Relaxed structures from a DFT study of N on O's site in amorphous In-Ga oxide (In:Ga = 1:5)

They can include metastable forms and reference structures, such as a clean host or a free molecule. Learned potentials proposed many of the starting structures, and made any amorphous part.

A periodic cell (Ga60In12NO107, charge +1), relaxed in r2SCAN:
180
Lattice="12.9771 0 0 0 12.9771 0 0 0 12.9771" pbc="T T T"
Ga 7.927 1.987 0.033
O 6.485 3.215 0.033
O 4.181 4.308 0.147
O 11.288 5.283 0.142
Ga 11.499 7.209 0.101
Ga 2.635 8.173 0.144
Ga 8.354 9.328 0.082
O 12.343 9.986 0.147
O 11.982 2.391 0.277
Ga 12.857 4.074 0.425
In 10.832 11.379 0.463
O 1.573 3.107 0.639
Ga 4.992 5.885 0.611
O 8.416 5.652 0.712
O 2.172 12.725 0.678
O 10.035 8.041 0.84
O 9.454 2.721 0.915
Ga 2.479 4.839 0.921
O 3.287 6.617 0.868
O 5.028 12.161 0.899
Ga 9.838 4.521 1.077
O 4.023 1.643 1.176
In 7.335 12.056 1.167
O 7.544 8.112 1.313
Ga 5.583 2.548 1.498
O 12.68 7.656 1.52
O 1.986 9.29 1.519
O 8.997 10.57 1.495
O 6.986 1.217 1.708
Ga 10.95 1.683 1.664
O 4.771 9.438 1.736
Ga 0.058 9.536 1.881
Ga 2.502 2.328 1.982
Ga 9.024 6.969 1.972
O 10.786 12.847 2.002
O 12.949 4.701 2.229
Ga 6.008 8.192 2.222
O 5.635 6.341 2.253
O 0.318 11.442 2.401
Ga 1.814 12.416 2.431
O 3.078 4.021 2.586
Ga 4.878 12.327 2.743
O 9.868 5.351 2.771
Ga 0.092 6.461 2.82
Ga 3.255 9.697 2.757
O 6.148 3.555 2.915
O 11.326 10.112 2.973
O 6.523 11.497 3.026
Ga 9.537 9.731 3.089
O 3.259 11.498 3.179
O 1.816 1.134 3.259
O 11.662 2.194 3.273
O 1.917 6.371 3.285
Ga 11.758 11.931 3.432
O 9.174 7.963 3.57
Ga 5.859 5.166 3.695
O 5.004 0.829 3.779
In 7.077 1.851 3.838
O 8.996 2.533 3.834
O 0.694 8.728 3.926
O 6.381 8.401 3.997
In 12.459 3.941 4.138
Ga 2.663 4.884 4.206
O 3.488 8.791 4.379
O 7.419 5.799 4.521
O 12.302 6.069 4.479
In 9.207 4.593 4.649
Ga 2.018 7.645 4.625
O 8.803 10.568 4.58
Ga 10.416 1.723 4.707
Ga 7.206 11.464 4.733
O 1.446 3.579 4.836
O 4.41 5.266 4.809
Ga 7.852 7.572 4.813
O 10.81 12.893 4.755
Ga 1.586 1.725 5.05
O 12.831 11.458 5.04
O 7.448 0.262 5.177
Ga 5.148 8.909 5.227
Ga 12.822 9.659 5.244
O 5.862 2.586 5.549
O 10.926 3.458 5.496
O 5.659 10.658 5.527
Ga 4.817 1.089 5.582
O 2.26 6.304 5.861
O 11.335 8.699 5.895
O 0.068 1.276 5.966
Ga 11.642 6.846 6.028
O 3.033 1.295 6.08
O 8.402 3.671 6.319
Ga 11.854 12.482 6.286
O 10.076 5.97 6.426
O 8.014 8.484 6.353
In 9.399 9.971 6.554
O 9.89 1.316 6.686
O 5.297 7.817 6.661
In 4.305 6.015 6.809
O 0.839 9.373 6.822
Ga 8.214 0.569 6.859
Ga 6.771 3.249 6.975
O 5.066 0.055 7.096
Ga 10.052 3.104 7.221
O 10.978 11.041 7.192
Ga 4.904 11.214 7.151
O 8.128 11.745 7.195
N 3.033 11.138 7.392
O 12.765 6.543 7.468
O 5.731 4.61 7.72
Ga 1.555 6.146 7.705
Ga 0.07 1.643 7.808
Ga 3.3 0.802 7.917
Ga 2.404 9.407 7.868
O 7.308 1.747 8.012
O 2.991 4.838 7.973
O 12.402 12.9 8.047
O 11.825 2.988 8.141
O 2.687 7.578 8.127
In 6.874 8.338 8.144
In 12.13 9.558 8.092
Ga 9.756 5.948 8.27
O 5.901 10.297 8.41
O 1.76 1.793 8.54
O 8.117 6.657 8.54
O 4.48 1.967 8.735
O 9.267 4.011 8.678
O 10.774 8.019 8.739
O 3.002 12.024 8.677
Ga 7.46 11.171 8.811
O 8.523 9.674 8.893
Ga 4.034 3.729 9.035
In 6.747 5.423 9.44
O 5.69 7.263 9.512
O 0.401 8.663 9.538
O 11.137 5.561 9.55
Ga 12.252 7.047 9.562
O 0.994 6.138 9.701
O 2.98 9.465 9.691
In 6.298 1.382 9.848
Ga 11.862 3.888 9.761
Ga 11.864 12.432 9.759
O 11.69 10.59 10.038
Ga 2.091 7.808 10.092
O 7.39 12.452 10.09
O 5.557 3.888 10.21
O 12.859 1.009 10.404
Ga 1.589 2.114 10.408
Ga 9.01 3.486 10.447
In 9.894 9.04 10.398
Ga 2.85 11.118 10.406
O 10.346 0.252 10.512
O 2.991 3.543 10.65
O 0.463 3.629 10.655
O 10.71 3.041 10.948
O 8.205 5.084 10.933
O 3.244 6.508 10.891
O 7.97 2.109 11.045
Ga 1.832 5.037 10.973
Ga 4.811 7.47 11.068
O 1.138 11.186 11.133
Ga 8.864 12.4 11.203
Ga 0.015 9.578 11.344
O 2.32 0.758 11.409
O 11.639 7.915 11.353
O 5.048 1.383 11.582
Ga 11.507 1.466 11.636
O 8.384 8.111 11.585
O 4.079 11.578 11.661
Ga 4.932 3.233 11.819
O 1.401 8.345 11.825
O 9.466 10.671 11.826
Ga 7.885 6.43 12.139
O 5.991 6.502 12.193
O 4.237 8.808 12.223
Ga 0.954 12.693 12.224
O 12.11 12.813 12.536
Ga 3.843 0.298 12.628
O 1.124 5.381 12.672
O 6.838 10.463 12.795
O 8.58 0.178 12.855
Ga 5 10.429 12.881

A periodic cell (Ga60In12NO107, charge +1), relaxed in HSE06:
180
Lattice="12.9771 0 0 0 12.9771 0 0 0 12.9771" pbc="T T T"
Ga 7.932 1.978 0.037
O 6.488 3.192 0.051
O 4.187 4.312 0.121
Ga 11.493 7.218 0.11
Ga 8.351 9.323 0.093
O 12.341 10.003 0.147
O 11.285 5.293 0.164
Ga 2.635 8.173 0.154
O 11.97 2.413 0.268
Ga 12.852 4.089 0.441
In 10.835 11.389 0.449
Ga 4.981 5.889 0.607
O 1.559 3.105 0.651
O 8.425 5.656 0.695
O 2.17 12.741 0.684
O 9.455 2.717 0.913
Ga 2.486 4.818 0.89
O 3.276 6.605 0.861
O 10.032 8.042 0.857
O 5.032 12.161 0.902
Ga 9.832 4.519 1.079
O 4.026 1.648 1.164
In 7.332 12.044 1.169
O 7.542 8.112 1.324
Ga 5.593 2.519 1.513
O 12.671 7.665 1.538
O 1.982 9.272 1.544
O 9 10.573 1.488
O 6.992 1.201 1.724
Ga 10.962 1.681 1.651
O 4.769 9.427 1.742
Ga 0.051 9.544 1.87
Ga 2.503 2.32 1.973
Ga 9.017 6.964 1.97
O 10.807 12.846 1.986
O 12.944 4.718 2.238
O 5.632 6.335 2.247
Ga 6.007 8.187 2.228
O 0.332 11.435 2.413
Ga 1.822 12.413 2.431
O 3.081 4.014 2.56
Ga 4.885 12.317 2.744
O 9.834 5.341 2.772
Ga 0.094 6.474 2.839
Ga 3.26 9.692 2.766
O 6.144 3.533 2.924
O 11.326 10.116 2.947
O 6.527 11.491 3.025
Ga 9.543 9.72 3.073
O 3.265 11.492 3.169
O 1.829 1.131 3.257
O 11.647 2.217 3.257
O 1.918 6.362 3.301
Ga 11.763 11.92 3.425
O 9.162 7.962 3.564
Ga 5.87 5.156 3.678
O 5.01 0.814 3.783
In 7.079 1.832 3.845
O 8.98 2.532 3.85
O 6.374 8.382 4.004
O 0.703 8.704 3.987
In 12.459 3.945 4.133
Ga 2.67 4.865 4.175
O 3.501 8.786 4.383
O 7.42 5.792 4.516
O 12.297 6.06 4.486
In 9.202 4.581 4.649
Ga 2.044 7.631 4.634
O 8.804 10.555 4.567
Ga 10.415 1.726 4.69
Ga 7.207 11.446 4.73
O 10.83 12.907 4.736
O 1.447 3.575 4.809
O 4.412 5.232 4.785
Ga 7.852 7.565 4.81
Ga 1.596 1.726 5.046
O 12.81 11.441 5.036
O 7.449 0.24 5.176
Ga 5.153 8.889 5.241
Ga 12.826 9.651 5.285
O 10.929 3.45 5.482
O 5.663 10.639 5.534
Ga 4.821 1.088 5.58
O 5.887 2.566 5.553
O 2.298 6.312 5.877
O 11.324 8.691 5.879
O 0.09 1.265 5.966
Ga 11.644 6.85 6.035
O 3.043 1.309 6.079
O 8.416 3.681 6.33
O 8.02 8.479 6.349
Ga 11.849 12.476 6.275
O 10.087 5.959 6.423
In 9.417 9.949 6.523
O 9.878 1.307 6.665
O 5.307 7.778 6.659
In 4.335 5.967 6.771
Ga 8.214 0.546 6.855
O 0.801 9.456 6.889
Ga 6.79 3.236 6.977
O 5.06 0.053 7.089
Ga 10.062 3.081 7.207
O 10.964 11.039 7.171
Ga 4.915 11.213 7.153
O 8.142 11.727 7.196
N 3.061 11.144 7.431
O 12.787 6.57 7.461
O 5.758 4.602 7.71
Ga 1.579 6.179 7.708
Ga 0.072 1.634 7.801
Ga 3.308 0.804 7.915
Ga 2.381 9.44 7.9
O 7.309 1.728 8.009
O 3.021 4.866 7.984
O 12.374 12.906 8.04
O 11.825 2.978 8.127
O 2.663 7.624 8.145
In 6.887 8.331 8.141
In 12.117 9.618 8.145
Ga 9.727 5.889 8.248
O 5.919 10.287 8.394
O 1.758 1.778 8.536
O 8.109 6.634 8.519
O 4.486 1.969 8.738
O 9.286 3.984 8.674
O 3.004 12.026 8.672
O 10.793 8.074 8.751
Ga 7.474 11.153 8.807
O 8.515 9.653 8.92
Ga 4.019 3.724 9.051
In 6.722 5.438 9.434
O 11.134 5.575 9.507
Ga 12.248 7.063 9.526
O 5.721 7.288 9.541
O 0.39 8.681 9.569
Ga 11.843 3.895 9.736
O 0.989 6.155 9.694
O 2.966 9.485 9.715
In 6.303 1.364 9.842
Ga 11.849 12.463 9.762
Ga 2.08 7.824 10.103
O 11.696 10.631 10.051
O 7.401 12.446 10.075
O 5.532 3.919 10.214
O 12.847 1.022 10.393
Ga 1.578 2.123 10.398
Ga 8.997 3.488 10.445
In 9.892 9.033 10.414
Ga 2.847 11.136 10.417
O 10.337 0.268 10.531
O 0.446 3.636 10.618
O 2.958 3.551 10.63
O 10.7 3.055 10.937
O 8.183 5.088 10.912
O 3.236 6.528 10.888
O 7.949 2.123 11.044
Ga 1.809 5.041 10.952
Ga 4.802 7.479 11.073
O 1.144 11.195 11.153
Ga 8.861 12.397 11.203
O 2.303 0.776 11.418
O 11.627 7.923 11.365
Ga 0.021 9.583 11.352
O 5.045 1.389 11.563
Ga 11.51 1.488 11.629
O 8.398 8.109 11.605
O 4.077 11.591 11.67
Ga 4.97 3.231 11.825
O 1.399 8.351 11.843
O 9.471 10.68 11.826
Ga 7.875 6.429 12.13
O 5.985 6.517 12.203
O 4.233 8.815 12.234
Ga 0.952 12.701 12.232
O 12.111 12.836 12.536
Ga 3.838 0.307 12.623
O 1.124 5.361 12.66
O 8.547 0.173 12.848
O 6.837 10.46 12.805
Ga 5 10.434 12.883

A periodic cell (Ga60In12NO107, net moment 1 μB), relaxed in r2SCAN:
180
Lattice="12.9771 0 0 0 12.9771 0 0 0 12.9771" pbc="T T T"
Ga 7.921 2.009 0.043
O 6.47 3.231 0.042
O 11.261 5.292 0.145
Ga 11.457 7.218 0.128
Ga 2.64 8.188 0.097
Ga 8.32 9.329 0.107
O 12.351 9.995 0.124
O 4.17 4.34 0.167
O 11.974 2.375 0.283
Ga 12.843 4.066 0.412
In 10.829 11.376 0.465
Ga 4.986 5.922 0.639
O 1.563 3.126 0.655
O 8.384 5.664 0.742
O 2.183 12.695 0.69
O 9.447 2.745 0.932
O 3.278 6.651 0.872
O 10 8.047 0.882
O 5.035 12.187 0.872
Ga 2.471 4.864 0.959
Ga 9.82 4.547 1.109
In 7.327 12.072 1.144
O 4.014 1.655 1.175
O 7.492 8.134 1.345
Ga 5.573 2.562 1.51
O 12.654 7.667 1.538
O 1.964 9.31 1.459
O 8.981 10.579 1.491
O 4.779 9.476 1.635
O 6.986 1.241 1.709
Ga 10.933 1.695 1.677
Ga 0.052 9.552 1.865
Ga 2.494 2.327 1.985
Ga 8.961 6.989 2.014
O 10.786 12.852 1.995
O 12.867 4.672 2.223
O 5.606 6.381 2.288
Ga 5.968 8.249 2.299
O 0.313 11.45 2.398
Ga 1.816 12.41 2.443
O 3.07 4.01 2.604
Ga 3.266 9.696 2.668
Ga 4.881 12.334 2.719
O 9.844 5.385 2.794
Ga 0.04 6.428 2.802
O 6.143 3.576 2.922
O 11.32 10.12 2.926
O 6.532 11.527 2.998
Ga 9.531 9.729 3.082
O 1.862 6.3 3.237
O 3.27 11.482 3.176
O 1.81 1.131 3.267
O 11.643 2.184 3.292
Ga 11.743 11.932 3.434
O 9.103 7.992 3.603
Ga 5.84 5.187 3.711
O 4.999 0.835 3.76
O 8.987 2.58 3.842
In 7.075 1.872 3.85
O 0.76 8.768 3.96
In 12.433 3.932 4.148
O 6.31 8.541 4.057
O 3.607 8.598 4.097
Ga 2.647 4.865 4.231
O 7.393 5.853 4.516
O 12.27 6.062 4.465
Ga 2.095 7.621 4.508
O 8.862 10.633 4.557
Ga 10.382 1.737 4.728
In 9.182 4.648 4.682
Ga 7.236 11.498 4.703
O 4.394 5.205 4.827
Ga 7.728 7.654 4.849
O 10.809 12.908 4.764
O 1.417 3.574 4.851
O 12.833 11.476 5.025
Ga 1.561 1.722 5.064
O 7.542 0.291 5.159
Ga 12.91 9.685 5.295
Ga 5.014 9.065 5.355
O 10.905 3.482 5.508
Ga 4.767 1.083 5.558
O 5.841 2.564 5.555
O 5.897 10.716 5.65
O 2.273 6.332 5.823
O 0.049 1.28 5.99
Ga 11.661 6.84 6.027
O 11.448 8.7 5.95
O 2.993 1.266 6.095
O 8.369 3.692 6.33
Ga 11.862 12.492 6.288
O 8.127 8.473 6.4
O 10.101 5.966 6.455
O 5.497 7.682 6.553
N 3.712 9.846 6.595
In 9.362 10.067 6.55
O 9.893 1.357 6.698
In 4.308 6.031 6.804
Ga 8.221 0.593 6.871
O 0.851 9.664 6.945
O 5.023 0.026 7.029
Ga 6.74 3.237 6.981
Ga 10.042 3.147 7.233
O 10.985 11.048 7.187
Ga 4.816 11.223 7.275
O 8.19 11.802 7.297
O 12.786 6.518 7.453
O 5.709 4.595 7.738
Ga 1.541 6.048 7.703
Ga 0.065 1.643 7.841
Ga 2.433 9.24 7.772
O 2.976 4.772 7.908
Ga 3.31 0.79 7.976
O 7.297 1.752 8.024
In 6.876 8.346 8.125
In 12.085 9.531 8.105
O 12.406 12.895 8.056
O 11.835 3.009 8.155
O 2.673 7.443 8.173
Ga 9.785 6.025 8.297
O 5.878 10.298 8.495
O 1.759 1.812 8.562
O 8.127 6.68 8.58
O 4.513 1.991 8.71
O 9.256 4.036 8.69
O 3.254 12.057 8.665
O 10.746 7.966 8.77
O 8.508 9.686 8.934
Ga 7.437 11.179 8.852
Ga 4.043 3.738 9.026
In 6.763 5.419 9.427
O 5.676 7.248 9.49
O 0.357 8.616 9.539
O 11.136 5.548 9.586
Ga 12.239 7.03 9.648
O 2.909 9.495 9.562
O 0.966 6.093 9.725
Ga 11.867 3.88 9.788
Ga 11.873 12.423 9.769
In 6.291 1.39 9.864
O 11.681 10.577 10.045
Ga 2.077 7.801 10.068
O 7.368 12.467 10.132
O 5.542 3.922 10.23
Ga 2.878 11.196 10.262
O 12.842 1.031 10.378
Ga 1.579 2.126 10.427
In 9.869 9.034 10.42
O 10.347 0.243 10.515
Ga 9.009 3.496 10.451
O 2.983 3.558 10.644
O 0.442 3.623 10.737
O 3.224 6.51 10.905
O 10.7 3.03 10.959
Ga 1.828 5.042 11.009
O 8.197 5.085 10.954
Ga 4.81 7.447 11.05
O 7.961 2.127 11.056
O 1.156 11.209 11.063
Ga 8.863 12.405 11.212
Ga 0.03 9.609 11.317
O 11.604 7.908 11.381
O 2.296 0.795 11.456
O 5.027 1.408 11.582
Ga 11.51 1.455 11.638
O 8.371 8.109 11.618
O 4.037 11.572 11.647
Ga 4.917 3.259 11.832
O 1.394 8.357 11.79
O 9.465 10.68 11.834
O 4.22 8.818 12.145
Ga 7.867 6.426 12.157
O 5.978 6.506 12.202
Ga 0.975 12.658 12.23
O 12.126 12.791 12.512
Ga 3.84 0.294 12.618
O 1.114 5.4 12.707
Ga 4.996 10.435 12.828
O 6.838 10.488 12.754
O 8.592 0.202 12.861

A periodic cell (Ga60In12NO107, net moment 1 μB), relaxed in HSE06:
180
Lattice="12.9771 0 0 0 12.9771 0 0 0 12.9771" pbc="T T T"
Ga 7.924 2.005 0.043
O 6.473 3.214 0.054
O 4.176 4.343 0.144
Ga 2.636 8.187 0.099
Ga 8.313 9.324 0.123
O 12.344 10.007 0.116
O 11.256 5.294 0.177
Ga 11.448 7.217 0.151
O 11.959 2.394 0.276
Ga 12.837 4.073 0.434
In 10.831 11.385 0.457
Ga 4.97 5.926 0.638
O 1.551 3.116 0.662
O 8.39 5.67 0.731
O 2.172 12.72 0.682
O 9.444 2.741 0.934
Ga 2.474 4.839 0.926
O 3.261 6.638 0.862
O 9.999 8.046 0.911
O 5.035 12.188 0.869
Ga 9.807 4.544 1.118
In 7.322 12.066 1.139
O 4.019 1.659 1.164
O 7.491 8.136 1.365
Ga 5.582 2.54 1.52
O 1.962 9.296 1.474
O 8.982 10.582 1.484
O 12.652 7.674 1.552
O 4.776 9.468 1.642
O 6.99 1.229 1.72
Ga 10.941 1.69 1.668
Ga 0.047 9.559 1.845
Ga 2.498 2.32 1.974
Ga 8.954 6.983 2.021
O 10.798 12.85 1.988
O 12.883 4.689 2.231
O 5.598 6.378 2.284
Ga 5.965 8.245 2.31
O 0.322 11.441 2.409
Ga 1.816 12.411 2.429
O 3.069 4.007 2.579
Ga 3.266 9.694 2.674
Ga 4.883 12.332 2.713
O 9.808 5.374 2.801
Ga 0.06 6.443 2.819
O 6.141 3.561 2.927
O 11.318 10.123 2.908
O 6.531 11.527 2.989
Ga 9.534 9.722 3.068
O 3.27 11.485 3.153
O 1.82 1.129 3.259
O 11.628 2.206 3.28
O 1.873 6.304 3.264
Ga 11.745 11.92 3.431
O 9.095 7.995 3.604
Ga 5.852 5.181 3.697
O 5.004 0.826 3.758
In 7.079 1.858 3.852
O 8.975 2.577 3.862
O 0.769 8.743 4.009
In 12.433 3.938 4.141
O 6.302 8.519 4.068
O 3.609 8.616 4.112
Ga 2.656 4.854 4.204
O 7.394 5.851 4.515
O 12.263 6.054 4.459
Ga 2.118 7.619 4.534
O 8.858 10.628 4.544
Ga 10.383 1.741 4.722
In 9.177 4.639 4.688
Ga 7.229 11.487 4.691
O 1.418 3.573 4.823
O 4.401 5.178 4.808
O 10.831 12.918 4.755
Ga 7.732 7.651 4.853
O 12.818 11.454 5.024
Ga 1.573 1.726 5.054
O 7.536 0.274 5.156
Ga 12.918 9.672 5.326
Ga 5.016 9.05 5.372
O 10.908 3.481 5.496
Ga 4.77 1.088 5.55
O 5.864 2.548 5.554
O 5.89 10.707 5.639
O 2.318 6.341 5.843
O 0.073 1.267 5.98
Ga 11.673 6.827 6.03
O 11.46 8.684 5.967
O 3.005 1.292 6.089
O 8.377 3.703 6.339
Ga 11.863 12.476 6.281
O 8.121 8.491 6.397
O 10.111 5.962 6.457
In 9.362 10.073 6.527
O 5.491 7.667 6.57
N 3.712 9.843 6.611
O 9.877 1.36 6.678
In 4.334 5.993 6.772
Ga 8.22 0.581 6.863
O 5.005 0.02 7.012
Ga 6.754 3.228 6.98
O 0.837 9.698 6.982
Ga 10.047 3.141 7.222
O 10.986 11.028 7.175
Ga 4.828 11.22 7.267
O 8.204 11.793 7.301
O 12.805 6.499 7.434
O 5.73 4.588 7.731
Ga 1.558 6.072 7.703
Ga 0.067 1.641 7.818
Ga 2.42 9.265 7.793
O 3.002 4.802 7.924
Ga 3.32 0.792 7.97
O 7.293 1.736 8.017
O 12.366 12.914 8.044
O 11.834 2.997 8.139
In 6.885 8.342 8.127
In 12.07 9.52 8.12
O 2.642 7.477 8.201
Ga 9.784 6.013 8.291
O 5.894 10.298 8.476
O 1.755 1.794 8.551
O 8.123 6.665 8.555
O 4.52 1.993 8.714
O 9.277 4.027 8.688
O 3.259 12.069 8.671
O 10.748 7.972 8.8
Ga 7.448 11.169 8.851
Ga 4.04 3.737 9.035
O 8.498 9.673 8.962
In 6.753 5.431 9.417
O 5.708 7.266 9.52
O 11.139 5.548 9.572
O 0.334 8.626 9.568
O 2.89 9.516 9.578
O 0.952 6.113 9.736
Ga 12.224 7.037 9.699
Ga 11.857 3.876 9.763
Ga 11.859 12.433 9.758
In 6.299 1.382 9.86
O 11.684 10.594 10.043
Ga 2.062 7.814 10.076
O 7.38 12.467 10.119
O 5.529 3.951 10.232
Ga 2.878 11.214 10.266
O 12.848 1.009 10.389
Ga 1.581 2.128 10.407
Ga 9.008 3.504 10.446
In 9.866 9.037 10.436
O 10.347 0.246 10.53
O 2.966 3.564 10.624
O 0.439 3.616 10.688
O 10.699 3.029 10.943
O 8.183 5.093 10.937
O 3.215 6.528 10.907
Ga 1.812 5.039 10.988
O 7.95 2.146 11.053
Ga 4.802 7.45 11.056
O 1.162 11.225 11.075
Ga 8.863 12.404 11.213
Ga 0.041 9.634 11.314
O 11.584 7.895 11.404
O 2.297 0.811 11.452
O 5.032 1.415 11.567
Ga 11.516 1.464 11.632
O 8.387 8.109 11.643
O 4.036 11.579 11.652
Ga 4.948 3.26 11.833
O 1.39 8.372 11.8
O 9.471 10.69 11.836
Ga 7.858 6.426 12.152
O 5.972 6.521 12.217
O 4.217 8.82 12.157
Ga 0.968 12.685 12.217
O 12.125 12.814 12.533
Ga 3.839 0.302 12.609
O 1.111 5.372 12.691
Ga 4.992 10.436 12.831
O 6.834 10.482 12.765
O 8.56 0.2 12.853

A periodic cell (Ga60In12NO107, charge -1), relaxed in r2SCAN:
180
Lattice="12.9771 0 0 0 12.9771 0 0 0 12.9771" pbc="T T T"
Ga 7.921 2.012 0.054
O 6.468 3.233 0.055
Ga 2.648 8.201 0.094
Ga 8.305 9.326 0.129
O 12.35 9.983 0.14
O 4.17 4.346 0.178
O 11.253 5.294 0.158
Ga 11.436 7.222 0.16
O 11.971 2.375 0.297
Ga 12.843 4.066 0.416
In 10.83 11.361 0.502
Ga 4.987 5.932 0.644
O 1.563 3.132 0.676
O 2.174 12.712 0.704
O 8.373 5.661 0.757
O 9.445 2.748 0.947
O 3.28 6.66 0.87
O 9.98 8.046 0.922
O 5.044 12.2 0.883
Ga 2.471 4.873 0.977
Ga 9.815 4.551 1.126
O 4.017 1.659 1.195
In 7.326 12.075 1.154
O 7.46 8.128 1.354
Ga 5.576 2.564 1.524
O 1.967 9.317 1.459
O 8.966 10.572 1.51
O 12.647 7.664 1.555
O 4.778 9.491 1.629
O 6.989 1.245 1.725
Ga 10.933 1.692 1.693
Ga 0.062 9.55 1.883
Ga 2.497 2.331 2.002
Ga 8.923 6.987 2.043
O 10.774 12.852 2.022
O 12.843 4.66 2.229
O 5.601 6.378 2.3
Ga 5.943 8.255 2.333
O 0.311 11.455 2.414
Ga 1.818 12.408 2.456
O 3.074 4.013 2.62
Ga 3.268 9.684 2.686
Ga 4.882 12.33 2.732
O 9.833 5.389 2.808
Ga 0.028 6.415 2.809
O 6.142 3.573 2.94
O 11.315 10.126 2.892
O 6.537 11.53 3.013
Ga 9.535 9.708 3.094
O 1.846 6.28 3.231
O 3.274 11.476 3.166
O 1.82 1.13 3.284
O 11.639 2.181 3.308
Ga 11.74 11.92 3.458
O 9.065 7.991 3.626
Ga 5.834 5.188 3.725
O 5.006 0.818 3.791
In 7.074 1.868 3.87
O 8.985 2.586 3.862
O 3.668 8.482 4.003
O 0.788 8.786 3.96
O 6.3 8.584 4.073
In 12.438 3.924 4.164
Ga 2.647 4.869 4.253
O 7.39 5.861 4.512
O 12.257 6.052 4.467
Ga 2.122 7.622 4.486
O 8.916 10.656 4.561
In 9.181 4.664 4.699
Ga 7.273 11.494 4.703
Ga 10.378 1.74 4.75
O 4.398 5.18 4.85
O 10.823 12.913 4.79
O 1.421 3.568 4.86
Ga 7.673 7.667 4.894
O 12.832 11.462 5.04
Ga 1.584 1.717 5.082
O 7.566 0.289 5.174
Ga 0.006 9.677 5.346
Ga 4.971 9.081 5.406
O 10.905 3.49 5.52
Ga 4.786 1.049 5.597
O 5.851 2.541 5.578
O 6.074 10.646 5.739
O 2.278 6.327 5.804
O 11.475 8.699 5.944
O 0.065 1.281 5.999
Ga 11.668 6.845 6.032
O 3.012 1.278 6.12
O 8.364 3.712 6.345
Ga 11.874 12.476 6.308
O 8.193 8.448 6.431
N 3.644 9.992 6.38
O 10.114 5.961 6.476
O 5.594 7.62 6.5
In 9.365 10.085 6.567
O 9.89 1.381 6.709
In 4.319 6.052 6.818
Ga 8.228 0.6 6.893
Ga 6.742 3.238 6.997
O 0.862 9.603 6.996
O 5.033 12.97 7.067
Ga 10.041 3.171 7.245
O 11.006 11.036 7.213
Ga 4.825 11.156 7.191
O 12.788 6.492 7.448
O 8.249 11.828 7.36
Ga 1.551 6.074 7.695
Ga 2.587 9.293 7.663
Ga 0.072 1.656 7.843
O 5.71 4.589 7.755
O 2.984 4.787 7.911
Ga 3.314 0.778 7.997
O 7.304 1.761 8.044
O 2.697 7.464 8.142
In 6.874 8.363 8.117
In 12.102 9.504 8.118
O 12.395 12.917 8.069
O 11.836 3.015 8.168
Ga 9.802 6.068 8.316
O 5.875 10.299 8.52
O 1.756 1.841 8.573
O 8.136 6.699 8.612
O 4.516 1.996 8.72
O 9.256 4.047 8.707
O 3.175 12.094 8.713
O 10.748 7.947 8.793
Ga 7.421 11.184 8.867
Ga 4.051 3.748 9.025
O 8.51 9.696 8.957
In 6.773 5.424 9.431
O 5.673 7.246 9.482
O 2.909 9.51 9.527
O 11.138 5.544 9.616
O 0.334 8.606 9.586
O 0.972 6.101 9.722
Ga 12.24 7.024 9.709
Ga 11.87 3.878 9.803
Ga 11.871 12.417 9.775
In 6.287 1.385 9.876
Ga 2.086 7.841 10.025
O 11.678 10.575 10.059
O 5.545 3.931 10.243
O 7.363 12.47 10.158
Ga 2.865 11.19 10.269
O 12.85 1.013 10.413
Ga 1.583 2.138 10.436
In 9.866 9.043 10.434
O 10.348 0.238 10.53
Ga 9.011 3.498 10.462
O 2.986 3.574 10.649
O 0.442 3.629 10.759
O 3.219 6.53 10.889
O 10.702 3.02 10.969
Ga 1.838 5.067 11.012
O 8.197 5.084 10.972
Ga 4.809 7.452 11.041
O 7.959 2.132 11.07
O 1.15 11.212 11.093
Ga 8.863 12.398 11.229
Ga 0.037 9.614 11.337
O 11.582 7.898 11.414
O 2.292 0.823 11.486
O 5.024 1.413 11.595
O 8.374 8.11 11.64
Ga 11.505 1.444 11.656
O 4.018 11.571 11.67
Ga 4.914 3.267 11.84
O 1.411 8.367 11.784
O 9.469 10.681 11.858
O 4.231 8.821 12.142
Ga 7.863 6.427 12.17
O 5.974 6.504 12.2
Ga 0.966 12.676 12.238
Ga 3.834 0.297 12.631
O 12.116 12.791 12.551
O 1.117 5.402 12.717
Ga 4.994 10.439 12.838
O 6.838 10.496 12.756
O 8.591 0.206 12.875
